Relaxed structures from a DFT study of interstitial H in amorphous In-Ga-Zn oxide (In:Ga:Zn = 5:1:3)

They can include metastable forms and reference structures, such as a clean host or a free molecule. Learned potentials proposed many of the starting structures, and made any amorphous part.

A periodic cell (Ga8HIn40O96Zn24, charge +1), relaxed in r2SCAN:
169
Lattice="13.0195 0 0 0 13.0195 0 0 0 13.0195" pbc="T T T"
O 5.537 0.57 0.08
In 12.856 6.333 0.142
O 10.801 10.435 0.105
O 0.538 8.452 0.195
In 1.274 1.123 0.257
In 2.745 8.929 0.33
O 12.139 0.575 0.541
O 9.559 2.32 0.491
O 11.087 7.215 0.597
In 8.951 7.298 0.579
O 6.962 7.973 0.626
In 3.899 12.358 0.628
In 11.602 2.812 0.789
In 7.889 3.726 0.761
O 3.952 5.156 0.803
Ga 6.263 9.641 0.931
O 2.486 10.902 0.858
In 2.049 4.251 1.039
In 5.156 6.924 1.08
O 5.883 3.154 1.169
In 11.815 9.083 1.415
Zn 9.092 0.647 1.484
O 0.579 2.757 1.455
Zn 9.357 10.774 1.551
O 4.715 8.987 1.715
O 7.388 10.942 1.673
O 2.371 0.631 2.021
Zn 5.741 1.244 1.96
O 0.617 5.777 2.033
O 9.64 8.934 2.059
Zn 12.102 12.705 2.325
O 11.02 3.798 2.525
O 2.156 8.618 2.509
O 12.705 10.838 2.542
O 10.134 12.361 2.531
Zn 1.62 10.665 2.553
O 4.852 12.524 2.633
O 7.568 0.689 2.681
In 4.728 4.115 2.692
O 8.852 6.265 2.684
O 7.931 3.874 2.809
O 5.605 5.982 2.83
O 2.701 3.594 2.927
Ga 1.58 2.011 3.263
Zn 0.921 7.435 3.301
Ga 9.599 4.518 3.446
O 12.07 8.319 3.433
O 0.076 0.814 3.544
In 6.564 11.708 3.506
O 5.417 2.292 3.606
In 12.553 4.801 3.558
In 3.868 9.14 3.649
Zn 7.242 5.853 3.694
In 10.054 7.672 3.69
Zn 3.257 12.758 3.796
In 7.529 2.207 4.108
O 2.675 10.936 4.176
O 10.817 5.72 4.372
O 5.644 10.071 4.382
Zn 9.611 12.242 4.382
O 0.603 3.286 4.469
In 12.38 10.201 4.567
O 2.766 1.349 4.825
O 0.864 6.213 4.821
O 9.147 3.367 4.943
O 4.195 4.445 5.002
In 2.164 4.568 5.038
O 4.266 7.65 5.112
O 7.788 12.386 5.108
O 10.438 10.66 5.244
Ga 12.774 0.631 5.3
O 10.857 0.594 5.524
In 4.626 2.404 5.521
O 9.138 7.902 5.53
O 0.863 9.165 5.509
O 6.941 5.601 5.582
O 0.071 11.892 5.812
Zn 4.983 5.992 5.921
O 6.69 2.392 5.996
Zn 10.33 2.364 6.095
In 5.31 9.072 6.218
Zn 10.741 5.771 6.293
Zn 0.556 7.483 6.357
In 1.915 10.698 6.442
O 11.432 3.945 6.65
In 7.779 3.988 6.746
O 0.392 1.599 6.769
Zn 7.95 6.921 6.759
O 3.272 12.262 6.764
Ga 7.345 12.092 6.889
In 10.213 8.882 6.953
In 10.939 12.01 6.957
O 1.516 4.407 7.058
O 11.677 7.252 7.149
In 2.37 0.993 7.173
Ga 0.034 3.379 7.249
O 3.576 9.613 7.338
O 6.292 10.628 7.271
O 3.864 2.371 7.425
O 9.15 5.435 7.433
O 6.388 7.779 7.454
O 11.612 10.134 7.615
O 9.226 2.514 7.704
O 6.349 0.293 7.837
O 4.487 5.466 7.836
O 8.961 11.843 7.81
Zn 4.521 11.358 7.932
O 1.301 7.561 8.174
Zn 7.635 1.65 8.38
O 8.887 8.463 8.527
O 6.821 3.51 8.708
In 10.36 4.06 8.715
In 2.15 5.599 8.659
Zn 7.039 9.356 8.688
O 1.444 10.663 8.727
O 11.841 12.76 8.664
In 4.702 3.59 8.931
O 12.323 3.135 8.987
In 5.391 6.881 9.167
In 12.315 7.189 9.197
In 2.811 8.84 9.204
O 1.809 0.691 9.266
In 12.393 10.812 9.359
O 5.1 8.913 9.614
Zn 5.667 0.26 9.683
In 12.791 1.243 9.659
Ga 8.645 11.772 9.691
O 0.327 5.549 9.77
O 4.385 11.788 9.843
O 2.798 3.976 9.932
O 10.46 6.082 9.891
O 7.33 6.368 9.857
O 3.343 6.834 9.895
Ga 8.955 7.251 9.924
H 10.66 0.386 10.015
O 7.916 0.475 10.048
O 7.307 10.647 10.126
O 4.754 1.845 10.319
O 12.089 8.9 10.408
In 2.271 11.771 10.407
O 9.393 3.575 10.518
O 10.252 11.216 10.458
In 7.373 4.448 10.602
In 2.652 2.006 10.737
O 10.87 0.917 10.817
Zn 5.457 10.351 10.816
Zn 0.27 4.117 11.016
O 5.255 4.611 11.011
O 2.372 9.699 11.157
O 0.062 11.561 11.247
O 0.571 2.171 11.402
Zn 10.319 9.474 11.37
In 8.927 1.636 11.492
Zn 10.217 5.049 11.644
O 9.133 8.06 11.564
In 3.468 5.62 11.652
Zn 0.46 9.594 11.663
O 7.243 2.804 11.933
O 2.629 0.082 12.003
In 11.205 12.248 12.173
In 5.137 2.637 12.305
O 1.456 5.3 12.312
O 11.844 4.449 12.453
O 3.951 7.512 12.516
O 3.034 2.711 12.736
O 8.545 5.361 12.663
O 5.58 10.847 12.683
O 8.846 12.79 12.734
Zn 6.995 12.256 12.885

A periodic cell (Ga8HIn40O96Zn24, charge +1), relaxed in HSE06:
169
Lattice="13.0195 0 0 0 13.0195 0 0 0 13.0195" pbc="T T T"
O 5.498 0.566 0.103
O 10.804 10.44 0.11
In 1.247 1.136 0.24
In 12.86 6.335 0.162
O 0.542 8.453 0.205
In 2.749 8.927 0.337
O 12.138 0.571 0.537
O 9.567 2.329 0.486
O 11.097 7.229 0.585
In 8.962 7.295 0.577
O 6.975 7.961 0.644
In 7.889 3.725 0.743
In 3.843 12.421 0.68
In 11.595 2.829 0.791
O 3.945 5.166 0.795
Ga 6.276 9.633 0.935
O 2.528 10.889 0.871
In 2.051 4.24 1.023
O 5.889 3.16 1.147
In 5.161 6.93 1.083
O 0.569 2.765 1.421
In 11.812 9.088 1.413
Zn 9.087 0.652 1.492
Zn 9.359 10.774 1.57
O 4.736 8.973 1.728
O 7.385 10.928 1.713
O 2.361 0.625 1.984
Zn 5.752 1.25 1.972
O 0.616 5.771 2.035
O 9.654 8.929 2.062
Zn 12.109 12.712 2.331
O 11.033 3.803 2.527
O 2.172 8.608 2.509
Zn 1.624 10.647 2.549
O 10.137 12.368 2.539
O 12.71 10.839 2.551
O 7.573 0.718 2.703
In 4.715 4.119 2.654
O 8.869 6.276 2.705
O 4.855 12.543 2.669
O 7.95 3.895 2.781
O 5.598 5.967 2.815
O 2.709 3.574 2.89
Ga 1.61 2.004 3.265
Zn 0.92 7.432 3.294
Ga 9.613 4.534 3.435
O 12.075 8.332 3.422
In 6.551 11.695 3.52
O 0.101 0.817 3.556
O 5.417 2.34 3.591
In 12.563 4.798 3.553
In 3.874 9.135 3.646
Zn 7.237 5.849 3.675
In 10.073 7.676 3.69
Zn 3.273 12.729 3.851
In 7.517 2.261 4.083
O 2.672 10.913 4.179
O 0.628 3.302 4.447
O 10.842 5.723 4.365
O 5.623 10.073 4.396
Zn 9.612 12.239 4.392
In 12.38 10.212 4.565
O 2.79 1.351 4.811
O 0.872 6.219 4.823
O 9.142 3.383 4.922
O 4.158 4.457 4.999
In 2.147 4.58 5.063
O 4.266 7.66 5.111
O 7.781 12.339 5.105
Ga 12.783 0.628 5.309
O 10.461 10.673 5.251
O 10.873 0.6 5.543
In 4.62 2.435 5.5
O 9.187 7.9 5.537
O 0.828 9.182 5.543
O 6.941 5.6 5.574
O 0.072 11.893 5.818
Zn 4.982 5.991 5.911
O 6.678 2.421 5.963
Zn 10.32 2.378 6.077
In 5.289 9.075 6.222
Zn 10.743 5.769 6.29
Zn 0.563 7.485 6.373
In 1.891 10.695 6.465
O 11.435 3.945 6.651
In 7.769 3.989 6.741
Zn 7.953 6.926 6.732
O 0.423 1.614 6.755
O 3.237 12.26 6.768
Ga 7.342 12.082 6.888
In 10.231 8.86 6.983
In 10.938 12.013 6.964
O 1.498 4.423 7.073
In 2.38 1 7.19
O 11.684 7.243 7.174
Ga 0.029 3.379 7.261
O 3.554 9.604 7.343
O 6.27 10.632 7.261
O 3.872 2.371 7.405
O 9.143 5.425 7.421
O 6.386 7.785 7.436
O 11.579 10.148 7.643
O 9.211 2.533 7.683
O 6.367 0.298 7.833
O 4.503 5.464 7.841
O 8.96 11.852 7.802
Zn 4.494 11.338 7.927
O 1.311 7.55 8.198
Zn 7.649 1.65 8.398
O 8.883 8.436 8.521
O 6.803 3.507 8.698
In 10.342 4.053 8.704
In 2.142 5.593 8.682
Zn 7.043 9.358 8.664
O 1.439 10.665 8.742
O 11.845 12.761 8.671
In 4.689 3.589 8.923
O 12.293 3.117 8.976
In 5.397 6.883 9.146
In 12.315 7.173 9.208
In 2.817 8.827 9.214
O 1.804 0.698 9.27
In 12.397 10.815 9.362
Zn 5.62 0.262 9.639
O 5.092 8.899 9.605
In 12.79 1.246 9.657
Ga 8.653 11.783 9.684
O 0.321 5.539 9.771
O 4.368 11.777 9.835
O 2.799 3.961 9.913
O 10.452 6.072 9.879
O 7.317 6.352 9.868
O 3.358 6.817 9.899
Ga 8.944 7.235 9.927
H 10.674 0.373 10.038
O 7.96 0.487 10.041
O 7.31 10.657 10.086
O 4.742 1.844 10.315
O 12.092 8.89 10.393
In 2.267 11.761 10.418
O 9.378 3.572 10.503
O 10.248 11.222 10.47
In 7.354 4.425 10.581
In 2.65 2.006 10.737
O 10.88 0.904 10.835
Zn 5.476 10.347 10.804
Zn 0.273 4.127 11.04
O 5.246 4.587 11.023
O 2.37 9.69 11.149
O 0.056 11.539 11.248
O 0.573 2.176 11.385
Zn 10.321 9.473 11.369
In 8.934 1.629 11.501
Zn 10.209 5.038 11.632
O 9.138 8.051 11.559
In 3.482 5.628 11.662
Zn 0.463 9.568 11.651
O 7.248 2.8 11.924
O 2.596 0.081 12.004
In 11.221 12.237 12.175
In 5.139 2.633 12.297
O 1.463 5.316 12.321
O 11.842 4.462 12.462
O 3.946 7.512 12.536
O 3.04 2.714 12.716
O 8.562 5.361 12.683
O 5.629 10.818 12.672
O 8.815 12.807 12.749
Zn 6.97 12.256 12.902

A periodic cell (Ga8HIn40O96Zn24, charge -1), relaxed in r2SCAN:
169
Lattice="13.0195 0 0 0 13.0195 0 0 0 13.0195" pbc="T T T"
In 12.839 6.34 0.132
O 10.813 10.474 0.121
In 1.209 1.145 0.237
O 0.533 8.466 0.216
O 5.431 0.525 0.318
In 2.751 8.95 0.34
O 9.458 2.302 0.526
In 11.549 2.72 0.609
O 11.08 7.228 0.593
In 8.945 7.305 0.575
O 6.962 7.984 0.612
O 12.194 0.511 0.66
In 7.854 3.714 0.723
O 3.939 5.197 0.782
Ga 6.284 9.672 0.935
O 2.444 10.9 0.933
In 3.758 12.437 0.857
In 2.04 4.238 0.991
O 5.871 3.159 1.142
In 5.157 6.95 1.054
O 0.512 2.823 1.372
In 11.808 9.103 1.423
Zn 8.985 0.585 1.463
Zn 9.326 10.79 1.535
O 4.718 9.005 1.716
O 7.393 10.845 1.835
O 2.377 0.721 1.938
O 0.625 5.781 2.008
Zn 5.699 1.202 2.117
O 9.656 8.938 2.053
O 10.988 3.778 2.388
Zn 12.091 12.682 2.392
O 2.164 8.581 2.525
In 4.716 4.145 2.648
Zn 1.62 10.624 2.64
O 12.709 10.816 2.583
O 10.111 12.363 2.555
O 8.842 6.273 2.663
O 7.547 0.672 2.754
O 7.899 3.908 2.789
O 5.587 6.014 2.824
O 2.705 3.583 2.886
O 4.787 12.522 2.899
Ga 1.676 1.947 3.275
Zn 0.902 7.397 3.287
Ga 9.608 4.506 3.365
In 12.553 4.691 3.433
O 12.072 8.302 3.431
O 0.172 0.748 3.565
O 5.431 2.38 3.624
In 6.561 11.65 3.58
Zn 7.234 5.83 3.678
In 10.063 7.652 3.672
In 3.88 9.07 3.666
In 7.545 2.241 4.107
O 10.851 5.678 4.297
O 2.662 10.829 4.266
Zn 3.386 12.603 4.315
O 0.615 3.237 4.407
O 5.617 10.012 4.446
Zn 9.589 12.238 4.401
In 12.37 10.177 4.585
O 2.805 1.366 4.842
O 0.842 6.176 4.803
O 9.185 3.369 4.884
In 2.126 4.542 5.033
O 4.158 4.45 5.006
O 4.221 7.615 5.159
O 7.784 12.353 5.163
Ga 12.807 0.634 5.309
O 10.444 10.656 5.251
O 10.888 0.605 5.52
In 4.626 2.437 5.541
O 9.149 7.895 5.511
O 0.839 9.138 5.519
O 6.93 5.6 5.574
O 0.081 11.883 5.823
Zn 4.971 5.974 5.942
O 6.695 2.387 5.997
Zn 10.368 2.393 6.064
Zn 10.774 5.77 6.224
Zn 0.539 7.44 6.325
In 5.283 9.023 6.275
In 1.852 10.65 6.519
O 11.479 3.961 6.639
O 3.255 12.289 6.643
O 0.426 1.62 6.745
In 7.787 3.999 6.736
Zn 7.959 6.933 6.771
In 10.21 8.934 6.919
In 10.988 12.021 6.966
Ga 7.368 12.057 6.952
O 1.531 4.37 7.066
O 11.665 7.264 7.104
In 2.345 0.986 7.291
Ga 0.04 3.362 7.32
O 6.255 10.624 7.278
O 9.181 5.459 7.372
O 3.561 9.63 7.365
O 3.882 2.335 7.456
O 6.388 7.751 7.493
O 9.229 2.596 7.628
O 11.667 10.121 7.609
O 9.015 11.652 7.734
O 4.439 5.502 7.826
Zn 4.501 11.388 7.882
O 6.411 0.258 7.957
O 1.3 7.596 8.133
Zn 7.694 1.658 8.411
O 8.916 8.489 8.497
In 2.175 5.646 8.611
O 11.941 12.754 8.632
O 6.819 3.505 8.681
In 10.359 4.105 8.686
Zn 7.058 9.354 8.698
O 1.45 10.67 8.746
In 4.699 3.637 8.919
O 12.274 3.112 9.014
In 12.343 7.223 9.147
In 2.834 8.881 9.248
O 1.719 0.716 9.322
In 5.407 6.827 9.28
In 12.384 10.827 9.385
O 5.156 8.896 9.644
Ga 8.797 11.793 9.637
O 0.319 5.535 9.662
Zn 5.579 0.233 9.761
O 8.625 0.592 9.753
O 7.445 6.371 9.773
O 4.287 11.749 9.777
In 12.554 1.231 9.856
O 2.803 4.048 9.931
O 10.511 6.121 9.861
O 3.288 6.902 9.893
Ga 9.017 7.288 9.897
O 7.392 10.709 10.063
O 4.694 1.927 10.315
O 12.128 8.89 10.419
O 9.38 3.645 10.487
O 10.355 11.184 10.46
In 2.231 11.815 10.462
In 7.373 4.468 10.569
In 2.604 2.075 10.719
O 5.291 4.99 10.718
Zn 5.515 10.398 10.773
Zn 0.242 4.17 10.975
H 6.556 0.108 11.054
O 2.368 9.731 11.198
O 0.082 11.584 11.272
O 11.077 1.216 11.358
O 0.603 2.257 11.424
Zn 10.36 9.48 11.409
In 9.026 1.649 11.453
Zn 10.197 5.096 11.616
In 3.449 5.634 11.624
O 9.164 8.069 11.558
Zn 0.456 9.621 11.692
O 7.204 2.789 11.857
O 2.639 0.125 12.047
In 11.17 12.318 12.18
O 1.437 5.338 12.281
In 5.147 2.401 12.359
O 11.82 4.484 12.406
O 3.938 7.533 12.502
Zn 6.875 12.356 12.492
O 3.09 2.799 12.681
O 8.523 5.37 12.656
O 5.64 10.814 12.652
O 8.793 12.748 12.729

A periodic cell (Ga8HIn40O96Zn24, charge -1), relaxed in HSE06:
169
Lattice="13.0195 0 0 0 13.0195 0 0 0 13.0195" pbc="T T T"
O 10.817 10.479 0.123
In 1.172 1.159 0.221
In 12.846 6.338 0.154
O 0.538 8.471 0.225
O 5.403 0.507 0.326
In 2.751 8.95 0.35
O 9.469 2.318 0.513
In 11.537 2.756 0.63
O 11.095 7.242 0.585
In 8.961 7.298 0.572
O 6.979 7.958 0.638
O 12.175 0.526 0.654
In 7.855 3.714 0.703
O 3.951 5.191 0.752
Ga 6.308 9.652 0.95
In 3.713 12.486 0.886
In 2.053 4.223 0.971
O 2.497 10.888 0.956
O 5.884 3.141 1.118
In 5.16 6.95 1.055
O 0.498 2.848 1.317
In 11.81 9.109 1.419
Zn 8.994 0.595 1.471
Zn 9.336 10.787 1.564
O 4.744 8.986 1.733
O 2.331 0.732 1.92
O 7.399 10.819 1.879
O 0.625 5.778 2.014
Zn 5.717 1.19 2.124
O 9.673 8.93 2.054
O 11.001 3.782 2.409
Zn 12.102 12.7 2.395
O 2.182 8.575 2.526
In 4.71 4.131 2.6
Zn 1.628 10.609 2.643
O 12.718 10.825 2.591
O 10.116 12.368 2.568
O 8.859 6.281 2.688
O 7.561 0.701 2.768
O 2.719 3.563 2.843
O 7.916 3.925 2.76
O 5.578 5.985 2.802
O 4.791 12.534 2.924
Ga 1.707 1.945 3.297
Zn 0.901 7.398 3.28
Ga 9.618 4.524 3.363
In 12.565 4.696 3.435
O 12.077 8.32 3.42
O 0.171 0.779 3.583
O 5.427 2.411 3.607
In 6.545 11.632 3.592
Zn 7.224 5.828 3.66
In 10.083 7.656 3.672
In 3.887 9.066 3.667
In 7.53 2.289 4.081
O 10.875 5.684 4.294
O 2.664 10.809 4.276
O 0.652 3.268 4.391
Zn 9.586 12.23 4.413
Zn 3.402 12.574 4.362
O 5.596 10.015 4.466
In 12.371 10.192 4.581
O 2.834 1.361 4.83
O 0.856 6.194 4.81
O 9.173 3.383 4.867
O 4.125 4.457 5.009
In 2.116 4.568 5.068
O 4.225 7.625 5.158
O 7.772 12.309 5.158
Ga 12.809 0.629 5.324
O 10.463 10.66 5.261
O 10.896 0.605 5.543
In 4.619 2.461 5.52
O 9.192 7.893 5.514
O 6.929 5.597 5.566
O 0.806 9.161 5.553
O 0.083 11.883 5.826
Zn 4.969 5.973 5.938
O 6.681 2.412 5.964
Zn 10.349 2.399 6.049
Zn 10.775 5.765 6.225
Zn 0.544 7.451 6.342
In 5.262 9.023 6.286
In 1.836 10.65 6.541
O 11.476 3.952 6.633
O 0.459 1.634 6.732
In 7.774 4 6.729
Zn 7.96 6.936 6.745
O 3.23 12.288 6.655
In 10.232 8.909 6.94
Ga 7.357 12.048 6.951
In 10.983 12.016 6.974
O 1.503 4.395 7.083
O 11.672 7.253 7.129
In 2.357 0.992 7.311
Ga 0.031 3.361 7.322
O 6.24 10.622 7.273
O 3.877 2.349 7.434
O 9.172 5.445 7.361
O 3.544 9.627 7.375
O 6.382 7.747 7.475
O 9.208 2.603 7.613
O 11.637 10.13 7.635
O 9.011 11.687 7.732
O 4.434 5.503 7.831
O 6.408 0.256 7.948
Zn 4.487 11.376 7.891
O 1.302 7.587 8.157
Zn 7.689 1.655 8.409
O 8.914 8.468 8.488
In 2.165 5.644 8.636
O 11.958 12.752 8.623
O 6.797 3.505 8.664
In 10.34 4.093 8.673
Zn 7.06 9.348 8.681
O 1.445 10.67 8.758
In 4.682 3.638 8.912
O 12.244 3.099 8.995
In 12.343 7.208 9.16
O 1.729 0.718 9.327
In 5.407 6.818 9.267
In 2.834 8.872 9.257
In 12.383 10.832 9.39
O 5.156 8.875 9.633
Ga 8.796 11.804 9.632
O 0.317 5.532 9.678
Zn 5.572 0.226 9.758
O 8.599 0.598 9.77
In 12.548 1.235 9.843
O 10.504 6.113 9.845
O 7.44 6.361 9.781
O 4.281 11.741 9.787
O 2.802 4.042 9.929
O 3.29 6.898 9.898
Ga 9.011 7.276 9.896
O 7.395 10.715 10.032
O 4.686 1.929 10.311
O 12.13 8.883 10.406
O 9.366 3.644 10.47
In 7.356 4.45 10.537
O 10.348 11.189 10.461
In 2.228 11.809 10.47
In 2.603 2.075 10.722
O 5.286 4.997 10.697
Zn 5.534 10.376 10.764
Zn 0.245 4.178 11.003
H 6.556 0.136 11.064
O 2.37 9.728 11.194
O 11.07 1.179 11.324
O 0.076 11.566 11.271
O 0.601 2.257 11.398
Zn 10.364 9.481 11.407
In 9.034 1.646 11.455
Zn 10.19 5.09 11.599
In 3.459 5.645 11.625
O 9.174 8.059 11.553
Zn 0.461 9.6 11.678
O 7.206 2.796 11.844
O 2.597 0.12 12.057
In 11.175 12.312 12.176
In 5.156 2.372 12.35
O 1.446 5.352 12.295
O 11.813 4.5 12.414
O 3.926 7.534 12.526
Zn 6.874 12.345 12.491
O 5.718 10.766 12.637
O 3.106 2.79 12.666
O 8.545 5.37 12.677
O 8.786 12.771 12.738

A periodic cell (Ga8HIn40O96Zn24, charge +1), relaxed in r2SCAN:
169
Lattice="13.0195 0 0 0 13.0195 0 0 0 13.0195" pbc="T T T"
O 5.536 0.562 0.078
O 10.821 10.46 0.065
In 12.859 6.341 0.163
O 0.544 8.463 0.198
In 1.299 1.129 0.296
In 2.749 8.924 0.336
O 9.568 2.309 0.497
O 12.195 0.563 0.57
O 11.09 7.23 0.587
In 8.953 7.296 0.57
O 6.961 7.97 0.625
In 3.905 12.346 0.62
In 7.911 3.702 0.743
In 11.62 2.778 0.761
O 3.968 5.158 0.805
Ga 6.26 9.638 0.925
O 2.481 10.899 0.854
In 2.065 4.25 1.043
In 5.16 6.923 1.092
O 5.901 3.146 1.165
In 11.81 9.101 1.401
Zn 9.081 0.645 1.463
O 0.592 2.77 1.487
Zn 9.353 10.787 1.492
O 4.716 8.989 1.722
O 7.385 10.933 1.67
O 2.402 0.636 2.039
Zn 5.742 1.233 1.958
O 0.63 5.78 2.042
O 9.649 8.951 2.04
Zn 12.111 12.697 2.324
O 11.028 3.786 2.501
O 2.159 8.617 2.519
O 12.712 10.829 2.538
O 10.14 12.357 2.497
Zn 1.628 10.662 2.556
O 4.853 12.51 2.629
O 7.573 0.681 2.685
In 4.739 4.107 2.691
O 8.858 6.27 2.669
O 7.934 3.883 2.798
O 2.71 3.604 2.939
O 5.593 5.985 2.852
Ga 1.59 2.015 3.275
Zn 0.925 7.422 3.302
Ga 9.612 4.51 3.426
O 12.075 8.309 3.417
O 0.104 0.787 3.548
In 12.561 4.776 3.541
In 6.56 11.694 3.5
O 5.415 2.283 3.604
Zn 7.251 5.836 3.676
In 10.059 7.675 3.67
In 3.868 9.134 3.659
Zn 3.257 12.763 3.792
In 7.526 2.215 4.097
O 2.668 10.94 4.191
Zn 9.582 12.229 4.321
O 10.828 5.713 4.352
O 5.635 10.068 4.395
O 0.603 3.274 4.475
In 12.382 10.18 4.547
O 2.766 1.349 4.834
O 0.872 6.203 4.828
O 9.149 3.367 4.932
O 4.195 4.426 5.021
In 2.164 4.553 5.052
O 4.256 7.649 5.131
O 7.789 12.362 5.102
O 10.419 10.627 5.178
Ga 12.767 0.629 5.294
O 10.843 0.59 5.495
In 4.618 2.38 5.529
O 9.146 7.88 5.519
O 0.853 9.165 5.522
O 6.935 5.587 5.57
O 0.017 11.883 5.837
Zn 4.979 5.982 5.913
O 6.688 2.38 5.991
Zn 10.323 2.356 6.087
In 5.309 9.07 6.232
Zn 10.751 5.751 6.271
Zn 0.575 7.469 6.357
In 1.914 10.704 6.435
O 11.434 3.931 6.651
In 7.776 3.979 6.739
Zn 7.94 6.903 6.732
O 0.367 1.58 6.769
In 10.891 11.955 6.845
O 3.238 12.283 6.798
Ga 7.341 12.097 6.885
In 10.218 8.82 6.965
O 1.512 4.378 7.073
In 2.333 1.007 7.23
O 11.69 7.229 7.151
Ga 0.027 3.353 7.275
O 3.577 9.63 7.344
O 6.298 10.627 7.277
O 3.855 2.358 7.442
O 9.154 5.434 7.414
O 6.4 7.775 7.455
O 11.574 10.142 7.601
O 9.215 2.508 7.694
O 6.329 0.284 7.831
O 4.485 5.461 7.838
O 8.966 11.89 7.806
Zn 4.529 11.385 7.927
O 1.313 7.558 8.177
Zn 7.622 1.644 8.374
O 8.896 8.475 8.544
O 11.739 12.81 8.642
O 6.82 3.508 8.702
In 10.355 4.06 8.7
In 2.175 5.59 8.653
Zn 7.046 9.356 8.693
O 1.421 10.68 8.697
In 4.706 3.58 8.938
O 12.301 3.128 8.998
In 5.404 6.873 9.167
In 12.325 7.159 9.201
In 2.826 8.837 9.203
H 10.961 12.847 9.233
O 1.686 0.718 9.314
In 12.404 10.734 9.339
O 5.112 8.91 9.608
Zn 5.689 0.252 9.707
Ga 8.636 11.79 9.696
O 0.353 5.534 9.76
O 4.369 11.798 9.842
In 12.685 1.304 9.868
O 2.812 3.979 9.949
O 10.47 6.09 9.887
O 7.34 6.359 9.857
O 3.358 6.832 9.898
Ga 8.959 7.25 9.931
O 7.88 0.475 10.052
O 7.305 10.656 10.128
O 4.745 1.834 10.319
O 12.099 8.874 10.409
O 10.275 11.21 10.381
In 2.246 11.787 10.396
O 9.402 3.597 10.501
In 7.386 4.434 10.604
In 2.65 2.009 10.757
Zn 5.444 10.356 10.808
O 10.928 0.959 10.953
O 5.273 4.601 11.015
Zn 0.306 4.164 11.059
O 2.367 9.709 11.136
O 0.055 11.563 11.183
In 9.01 1.623 11.446
Zn 10.316 9.492 11.354
O 0.612 2.251 11.497
Zn 10.232 5.045 11.641
O 9.131 8.076 11.563
In 3.489 5.619 11.657
Zn 0.464 9.604 11.67
O 7.279 2.769 11.916
O 2.62 0.082 12.007
In 11.193 12.294 12.141
In 5.165 2.626 12.299
O 1.477 5.332 12.333
O 11.855 4.465 12.47
O 3.961 7.517 12.52
O 8.554 5.357 12.656
O 5.569 10.843 12.678
O 8.838 12.759 12.727
O 3.067 2.711 12.754
Zn 6.991 12.256 12.861
